Relaxed structures: amorphous Ge23Sb11S66

A learned potential made each cell by melting and quenching, and DFT then relaxed it at 0 K.

A cell of the glass, with its volume free (Ge23S65Sb10), relaxed in r2SCAN+rVV10:
98
Lattice="14.071 0 0 0 14.071 0 0 0 14.071" pbc="T T T"
S 10.538 0.333 0.081
S 13.922 9.268 0.131
S 4.91 12.83 0.084
S 9.326 3.551 0.3
S 10.372 5.275 0.734
S 1.174 13.061 0.815
S 13.736 5.904 0.949
Sb 8.605 7.018 0.931
Sb 1.478 7.786 1.178
S 10.467 8.565 1.345
S 5.129 6.784 1.464
S 3.296 1.766 1.626
S 7.183 9.892 1.724
S 3.555 10.01 1.794
S 12 11.934 1.795
Ge 10.467 13.542 2.146
S 8.384 12.829 2.18
Ge 5.369 8.815 2.393
Ge 2.058 0.139 2.497
S 5.514 3.988 3.293
S 1.868 4.638 3.285
Ge 3.464 3.077 3.421
S 8.327 6.782 3.375
Ge 10.115 8.146 3.517
S 10.875 1.154 3.578
S 0.438 1.113 3.684
Sb 7.751 11.11 3.849
S 3.245 12.949 3.934
Sb 11.335 4.89 4.314
S 11.918 7.286 4.459
S 5.71 8.594 4.636
S 9.835 10.029 4.636
S 7.397 1.419 4.75
S 1.662 12.041 4.858
S 1.201 7.449 5.069
Ge 5.775 2.851 5.21
S 3.701 1.989 5.335
Ge 1.06 5.211 5.345
S 4.148 9.72 5.446
Ge 0.4 13.818 5.449
Ge 10.979 0.209 5.591
S 13.23 4.187 5.799
S 12.547 12.719 5.756
S 9.534 4.905 5.965
Sb 4.326 5.782 6.05
S 9.286 12.897 6.127
Ge 7.509 0.13 6.55
S 5.916 12.675 6.68
S 6.046 4.23 6.894
S 11.228 1.844 7.041
S 12.915 9.71 6.956
S 2.312 4.744 7.101
Ge 0.423 8.156 7.056
S 0.894 0.946 7.255
Ge 4.02 9.009 7.611
S 5.059 7.102 7.984
Sb 7.063 10.956 8.108
Sb 10.631 5.261 8.154
S 1.937 9.351 8.223
S 7.57 1.377 8.369
S 13.448 6.769 8.394
Sb 12.882 0.739 8.569
S 10.006 7.629 8.58
Ge 11.962 8.681 8.721
S 4.921 10.375 9.112
S 10.758 10.88 9.115
S 8.426 4.557 9.196
S 4.236 13.957 9.215
S 13.647 2.87 9.584
Ge 6.398 0.038 9.743
S 3.688 3.289 9.851
S 7.599 12.28 10.1
S 12.936 9.094 10.834
Ge 4.071 1.364 10.883
S 10.449 1.794 11.004
Ge 9.36 3.804 11.029
Ge 11.599 10.9 11.107
Sb 3.134 5.285 11.186
Ge 12.258 3.065 11.311
S 11.205 5.048 11.315
S 6.177 1.195 11.649
S 0.031 6.105 11.646
S 5.43 5.824 12.036
S 12.885 12.551 12.006
S 2.352 0.916 12.241
S 2.615 11.129 12.399
S 10.155 10.813 12.818
S 8.039 3.968 12.85
S 5.791 9.325 12.886
S 2.583 7.801 13.036
Sb 12.573 7.486 13.123
S 13.251 2.79 13.3
Ge 0.413 4.661 13.28
S 2.576 4.216 13.355
Ge 4.738 7.408 13.399
Ge 2.823 13.138 13.356
Ge 11.453 12.411 13.721
Ge 4.3 10.71 13.795

A cell of the glass, with its volume free (Ge23S67Sb12), relaxed in r2SCAN+rVV10:
102
Lattice="14.2364 0 0 0 14.2364 0 0 0 14.2364" pbc="T T T"
S 0.204 11.037 0.068
S 10.288 2.543 0.275
S 8.812 5.767 0.439
S 11.344 13.144 0.372
S 2.558 2.603 0.494
S 0.184 7.388 0.647
Sb 12.947 9.314 1.11
S 13.663 1.405 1.181
S 6.369 8.403 1.208
S 3.676 12.79 1.15
Ge 5.307 0.036 1.33
Ge 11.467 0.976 1.292
S 5.165 4.598 1.404
S 7.26 13.159 1.637
Ge 8.26 7.386 1.84
Sb 9.716 4.143 2.165
S 9.714 9.094 2.263
S 0.461 4.684 2.466
S 7.888 2.635 2.607
Sb 3.488 3.317 2.659
Ge 13.965 2.633 2.994
S 11.866 6.674 3.063
S 4.85 1.249 3.179
S 10.684 0.579 3.335
Sb 11.223 12.414 3.456
Sb 2.901 12.966 3.549
S 2.715 7.07 3.562
S 13.666 12.609 3.772
S 8.135 6.574 3.912
S 2.036 10.593 4.024
Ge 13.229 5.26 4.063
S 12.218 3.255 4.263
S 1.17 1.668 4.351
Sb 10.197 8.056 4.38
Ge 3.287 8.915 4.74
Sb 6.939 3.279 4.773
S 5.034 12.96 4.762
S 5.45 9.313 4.946
S 12.198 9.472 4.889
Sb 13.719 0.164 5.448
Ge 2.048 6.342 5.569
S 7.533 1.196 5.937
S 3.343 4.55 5.929
S 10.593 12.719 5.852
S 8.786 4.405 6.005
S 14.116 5.95 5.987
S 8.953 9.435 5.977
Ge 5.1 11.217 6.093
Ge 10.868 10.574 6.307
S 1.546 13.64 6.551
S 2.564 8.151 6.752
S 7.064 11.737 7.067
S 11.048 6.719 7.195
Sb 1.173 11.319 7.189
S 11.117 2.297 7.501
Sb 8.618 2.582 7.651
S 3.599 11.201 7.745
Ge 3.202 4.116 8.117
S 11.86 10.523 8.266
Sb 12.615 8.161 8.524
S 2.425 2.069 8.673
S 5.34 3.87 8.667
S 7.717 7.217 8.656
S 12.961 13.993 8.724
S 2.255 5.895 9.061
Ge 9.812 6.645 9.081
S 9.354 13.983 9.124
Ge 6.719 11.397 9.245
Ge 11.22 1.046 9.3
S 13.053 4.865 9.277
S 5.427 9.632 9.694
S 1.129 11.545 9.712
S 0.765 2.216 9.892
S 8.637 10.626 10.091
S 5.959 13.324 10.14
S 9.606 4.713 10.172
Ge 7.406 8.76 10.238
S 11.024 7.934 10.407
Ge 13.678 12.777 10.448
Ge 0.65 5.278 10.487
Sb 5.032 2.358 10.619
Ge 7.843 0.116 10.757
Ge 11.666 4.26 10.916
S 7.459 2.285 10.997
S 11.555 2.025 11.298
S 0.501 7.281 11.44
S 1.194 3.346 11.539
S 12.059 11.627 11.477
S 4.78 4.308 12.109
S 7.458 7.7 12.178
S 0.128 13.945 12.261
S 8.814 13.762 12.647
S 12.297 4.931 12.985
S 5.903 11.123 12.99
Ge 13.193 7.004 13.053
Ge 13.076 12.453 13.303
S 11.677 8.596 13.352
Ge 7.177 9.388 13.611
S 5.803 1.315 13.79
Ge 7.62 12.302 13.838
Ge 4.598 3.203 14.008
S 9.043 10.573 13.96

A cell of the glass, with its volume free (Ge23S65Sb10), relaxed in r2SCAN+rVV10:
98
Lattice="14.1134 0 0 0 14.1134 0 0 0 14.1134" pbc="T T T"
S 9.927 2.196 0.012
Ge 11.135 4.093 0.186
S 1.195 5.941 0.214
S 7.042 3.929 0.291
Ge 14.07 4.102 0.47
S 0.958 2.115 0.703
Ge 12.75 9.533 0.686
Ge 3.171 2.363 1.05
Sb 6.076 9.58 1.45
S 6.18 7.13 1.574
S 12.5 7.511 1.618
Sb 10.363 11.488 1.585
S 3.861 4.337 1.749
S 11.415 13.786 1.829
S 7.739 0.149 1.877
Ge 9.72 1.132 1.967
S 12.407 4.237 2.016
Ge 0.547 7.068 2.056
S 1.854 8.934 2.094
S 4.015 0.704 2.262
S 12.597 10.893 2.442
S 0.781 13.437 3.016
S 7.823 9.576 3.225
Ge 7.558 7.34 3.361
Sb 13.496 1.29 3.546
S 9.368 6.211 3.488
S 0.747 5.61 3.719
Ge 2.438 0.553 3.827
S 9.991 2.412 3.785
S 6.396 3.521 3.83
S 4.376 10.728 4.134
Ge 2.512 9.472 4.185
S 1.46 2.461 4.322
S 9.848 12.911 4.607
Ge 8.024 2.416 4.839
Sb 11.423 7.143 5.031
S 13.571 8.596 5.173
S 6.343 7.106 5.287
S 1.27 10.958 5.314
Sb 12.169 12.277 5.381
Ge 0.924 7.014 5.469
S 3.016 7.746 5.46
S 7.03 0.512 5.563
S 10.466 9.339 5.686
Ge 3.264 11.868 5.724
S 3.502 14.044 5.698
S 12.783 0.464 5.791
Sb 6.245 4.796 5.992
S 12.352 3.526 6.485
S 4.414 3.288 6.626
S 8.414 3.824 6.573
Sb 8.647 13.152 6.657
S 7.537 11.116 7.255
S 0.882 5.964 7.401
S 11.189 6.747 7.561
S 1.203 2.091 7.679
Ge 12.878 5.35 7.709
Ge 11.349 9.763 7.748
S 3.917 11.204 7.747
S 11.192 12.058 7.682
S 0.625 12.934 8.113
Ge 13.247 2.598 8.321
S 5.651 5.896 8.275
S 13.537 9.495 8.36
Ge 4.785 3.889 8.765
S 8.457 13.979 8.94
Ge 2.573 12.428 9.045
S 11.998 0.948 9.133
S 9.891 9.081 9.341
Ge 7.873 11.824 9.377
S 3.809 0.175 9.47
Ge 2.221 1.752 9.627
S 13.075 4.368 9.685
Sb 8.043 4.718 9.665
S 6.419 2.852 9.844
Ge 13.692 13.838 9.889
S 3.019 3.799 10.136
Ge 13.978 10.532 10.341
S 9.619 10.8 10.393
S 6.044 11.47 10.553
S 2.062 11.006 10.697
S 12.762 12.248 11.117
S 0.826 1.043 11.213
S 9.317 3.428 11.407
S 7.22 6.194 11.49
S 13.702 8.808 11.765
Ge 6.927 11.626 12.642
S 8.715 12.964 12.61
S 12.761 3.842 12.806
Ge 8.345 4.834 12.834
S 4.122 2.218 13.156
S 7.375 9.609 13.449
S 0.474 9.524 13.477
Sb 7.122 0.573 13.602
Sb 4.83 4.574 13.593
S 10.988 10.204 13.647
S 5.457 12.827 13.791
S 9.93 5.92 13.971

A cell of the glass, with its volume free (Ge23S67Sb12), relaxed in r2SCAN+rVV10:
102
Lattice="14.1148 0 0 0 14.1148 0 0 0 14.1148" pbc="T T T"
Ge 8.379 1.72 0.318
Ge 11.625 3.082 0.301
S 10.966 5.21 0.271
Ge 0.456 12.404 0.442
S 13.254 10.604 0.506
S 0.077 7.045 0.846
Ge 7.957 12.327 0.759
Ge 8.434 8.908 1.031
S 2.49 1.147 1.201
Ge 2.206 6.441 1.194
Ge 5.351 7.804 1.23
S 5.768 12.45 1.169
S 13.626 3.353 1.263
S 13.128 13.912 1.291
S 5.705 5.575 1.502
S 6.574 2.091 1.597
S 10.166 2.093 1.688
S 2.139 11.709 1.695
Ge 0.402 1.402 1.903
S 3.33 8.137 2.175
S 10.274 8.709 2.235
S 2.422 4.617 2.397
Sb 0.581 9.965 2.426
S 6.743 8.991 2.489
S 9.056 12.594 2.644
Sb 10.797 10.954 3.225
Ge 5.855 13.33 3.228
S 7.138 1.105 3.295
S 5.79 5.583 3.526
S 11.493 4.93 3.655
Sb 9.047 4.577 3.85
S 3.841 13.821 3.955
S 0.596 1.047 4.136
S 13.758 11.427 4.24
Sb 3.408 5.47 4.454
Sb 11.444 1.976 4.837
S 11.347 13.535 4.803
S 6.567 12.001 4.852
S 3.786 3.088 4.989
S 1.502 11.581 5.099
Sb 11.312 6.716 5.338
Ge 1.695 2.542 5.449
S 9.732 10.491 5.423
S 9.234 2.753 5.515
S 0.463 4.41 5.529
S 8.9 6.422 5.512
S 0.141 8.276 5.951
S 3.793 9.254 6.106
Sb 4.587 12.778 6.102
Ge 10.396 12.375 6.444
Ge 1.667 9.83 6.484
S 5.667 0.746 6.926
Sb 13.827 0.026 7.133
S 12.171 1.848 7.175
S 8.698 13.609 7.21
S 1.754 1.454 7.39
S 11.724 5.428 7.433
S 6.027 7.293 7.544
S 11.914 11.376 7.775
Sb 13.895 4.406 7.913
Ge 4.997 9.184 8.027
S 6.399 10.95 8.079
Ge 0.111 8.068 8.208
S 1.091 10.056 8.619
S 1.296 6.295 8.706
Ge 5.221 0.583 9.07
Sb 7.755 6.864 9.25
S 12.217 8.082 9.215
Ge 8.947 0.135 9.33
S 9.551 2.304 9.362
S 4.745 2.706 9.512
S 3.743 13.085 9.542
S 13.618 14.071 9.608
Ge 12.105 12.453 9.702
S 4.055 9.336 10.001
Sb 5.446 11.406 10.337
S 6.97 14.056 10.382
S 10.132 12.918 10.641
S 7.869 8.911 10.666
S 10.249 5.154 10.762
S 6.351 5.899 11.061
Ge 12.836 9 11.136
Ge 9.846 3.048 11.447
S 12.794 11.204 11.437
S 0.864 8.646 11.683
S 13.585 5.207 11.786
S 1.865 2.444 11.851
Sb 4.314 2.921 11.922
Ge 6.91 7.681 12.265
S 11.629 2.085 12.405
Ge 11.57 5.935 12.375
S 11.4 8.149 12.628
S 1.212 13.044 12.552
S 4.622 0.617 12.747
S 8.06 3.206 12.795
Ge 0.683 6.752 12.813
Ge 2.416 0.718 13.116
S 2.751 6.01 13.185
S 5.156 8.629 13.265
S 8.616 13.886 13.416
S 8.536 10.568 13.648
S 8.346 7.067 13.871

A cell of the glass, with its volume free (Ge23S65Sb10), relaxed in r2SCAN+rVV10:
98
Lattice="14.1075 0 0 0 14.1075 0 0 0 14.1075" pbc="T T T"
Sb 4.107 8.42 0.01
S 0.833 4.597 0.325
S 1.241 13.222 0.319
S 12.431 1.84 0.391
Sb 8.567 10.128 0.527
S 1.899 7.862 0.922
S 10.411 13.286 0.908
Sb 9.086 1.032 0.997
S 12.683 8.063 1.349
S 13.814 12.43 1.295
Ge 13.477 3.432 1.538
S 6.783 0.694 1.6
Ge 5.298 5.993 1.608
S 7.209 4.897 1.905
Ge 1.887 5.843 1.866
S 9.104 8.295 2.097
S 11.757 4.679 2.248
S 5.367 8.162 2.155
Sb 12.521 0.581 2.554
S 0.503 10.882 2.613
S 3.719 4.866 2.704
Ge 11.135 8.825 2.761
Ge 12.834 6.489 2.933
S 11.093 11.018 3.13
S 9.492 2.101 3.177
S 0.196 2.209 3.187
Ge 7.46 1.254 3.654
S 3.72 12.733 3.685
S 0.73 6.025 3.767
Ge 7.176 4.654 4.122
Ge 13.061 11.261 4.187
S 11.703 7.57 4.536
S 7.375 13.31 4.495
Sb 3.242 10.495 4.591
S 6.224 2.708 4.758
S 9.227 5.04 4.905
S 13.561 13.282 4.896
S 6.112 6.217 5.313
S 2.241 1.241 5.363
S 10.482 13.333 5.593
S 5.413 10.1 5.735
Ge 3.238 13.414 5.749
Ge 8.153 6.513 6.209
S 12.816 10.251 6.202
S 8.745 8.68 6.317
Ge 8.408 13.51 6.447
S 2.123 11.614 6.49
S 3.574 4.11 6.832
S 14.047 3.203 7.048
Sb 12.245 12.501 6.989
S 4.95 13.709 7.106
Ge 2.066 2.514 7.18
S 8.293 1.443 7.277
Ge 5.573 11.577 7.386
S 7.779 11.858 7.831
S 13.802 13.773 8.293
S 8.497 6.045 8.368
S 1.114 6.33 8.412
S 4.639 7.133 8.375
Ge 9.218 8.163 8.443
Ge 3.195 5.482 8.556
Sb 3.034 9.046 8.723
Ge 13.922 4.553 8.822
S 11.792 5.115 8.923
S 11.378 8.629 8.878
S 2.493 1.312 9.004
S 10.904 12.139 9.041
S 4.804 10.705 9.302
Sb 8.86 0.698 9.557
S 0.288 10.526 9.725
Ge 12.235 13.732 9.934
S 11.131 1.55 9.987
S 8.062 9.317 9.954
S 7.883 2.855 10.281
Ge 11.741 6.939 10.259
S 5.2 0.16 10.415
S 3.666 4.495 10.521
Ge 2.194 2.839 10.607
S 0.096 3.511 10.77
S 2.735 8.298 11.046
Ge 0.601 9.011 11.264
S 9.925 6.543 11.536
S 13.47 7.155 11.627
Ge 9.057 8.596 11.822
Sb 1.016 12.195 11.848
Sb 6.235 12.539 11.798
S 12.965 13.405 11.971
Ge 7.572 2.127 12.319
Ge 4.416 0.921 12.369
S 2.318 1.62 12.474
S 8.116 14.053 12.573
S 10.338 10.084 12.893
S 5.566 2.673 13.116
S 7.328 8.522 13.227
S 0.525 10.183 13.152
S 4.605 13.12 13.54
S 9.197 2.94 13.628
S 4.766 6.11 13.559

A cell of the glass, with its volume free (Ge23S67Sb12), relaxed in r2SCAN+rVV10:
102
Lattice="14.3442 0 0 0 14.3442 0 0 0 14.3442" pbc="T T T"
S 11.259 0.823 0.118
S 3.455 8.474 0.409
S 12.559 5.035 0.505
S 7.195 9.659 0.773
S 10.175 7.577 0.853
Sb 9.983 2.393 1.607
S 1.492 4.903 1.651
S 0.427 0.728 1.776
S 7.635 5.452 1.808
Ge 12.564 0.424 1.871
S 1.476 11.101 1.896
S 8.258 0.634 2.023
S 4.076 8.57 2.38
S 12.524 12.607 2.425
S 4.92 3.288 2.787
Sb 13.608 4.887 2.771
Sb 8.839 7.38 2.901
S 13.874 7.343 3.026
Sb 0.473 13.029 3.18
S 11.723 1.842 3.341
Ge 2.638 10.002 3.432
Ge 6.669 4.46 3.531
S 10.964 9.624 3.579
S 10.648 6.002 3.952
Ge 7.862 1.103 4.138
Ge 12.055 7.749 4.193
S 8.294 3.262 4.535
S 2.428 1.334 4.552
Ge 4.553 2.009 4.587
S 5.88 0.208 4.663
S 4.055 11.174 4.739
S 6.153 6.175 4.88
S 1.47 9.085 5.122
S 2.7 5.764 5.264
S 9.459 0.06 5.362
Ge 10.843 9.911 5.826
Ge 4.646 5.196 6.2
S 13.656 5.16 6.174
S 12.379 8.354 6.322
S 11.503 2.759 6.405
S 5.156 3.044 6.446
Ge 2.985 10.11 6.4
S 0.959 12.509 6.376
S 11.507 11.937 6.516
S 8.854 9.721 6.663
Sb 2.194 0.3 6.83
Ge 1.365 5.354 7.012
Ge 9.87 1.407 7.179
S 14.258 1.094 7.321
Sb 9.254 12.234 7.486
S 4.524 8.987 7.554
S 7.979 2.395 7.734
Ge 12.22 4.366 7.778
S 1.914 11.44 7.845
S 2.322 3.583 7.941
S 10.713 5.98 8.19
S 4.938 5.724 8.352
S 1.338 7.111 8.411
S 10.492 14.309 8.702
Ge 0.596 2.544 8.845
Ge 3.517 7.386 8.752
S 6.672 13.546 9.093
Sb 12.731 10.837 9.332
S 13.521 4.077 9.597
Sb 7.835 1.258 9.928
S 10.446 2.899 9.93
Ge 9.906 5.053 10.046
S 10.376 11.463 10.01
S 5.564 2.386 10.153
S 1.538 1.29 10.412
S 7.746 5.253 10.417
S 13.792 12.666 10.52
S 3.831 12.734 10.732
S 3.81 7.89 10.926
S 3.17 4.523 11.089
S 12.558 9.145 11.217
Ge 5.994 13.044 11.162
S 7.185 11.252 11.629
Ge 10.546 9.956 11.673
S 11.06 5.643 11.89
Ge 2.182 2.735 11.998
S 8.923 8.444 11.955
Sb 11.389 3.201 12.216
S 1.646 10.213 12.195
Ge 5.507 2.063 12.316
Ge 2.831 6.359 12.28
Ge 2.91 12.015 12.635
S 6.665 0.175 12.759
S 0.688 6.739 12.764
Sb 14.066 11.638 12.769
Sb 8.042 5.058 12.9
S 9.083 2.83 13.087
S 0.277 3.026 13.069
Sb 5.716 9.88 13.106
S 3.542 1.58 13.292
S 1.358 13.391 13.403
S 5.954 3.889 13.534
S 10.432 10.919 13.683
Ge 0.323 4.987 14.121
Ge 9.091 9.167 14.098
S 4.067 6.529 14.185
S 4.505 11.745 14.164
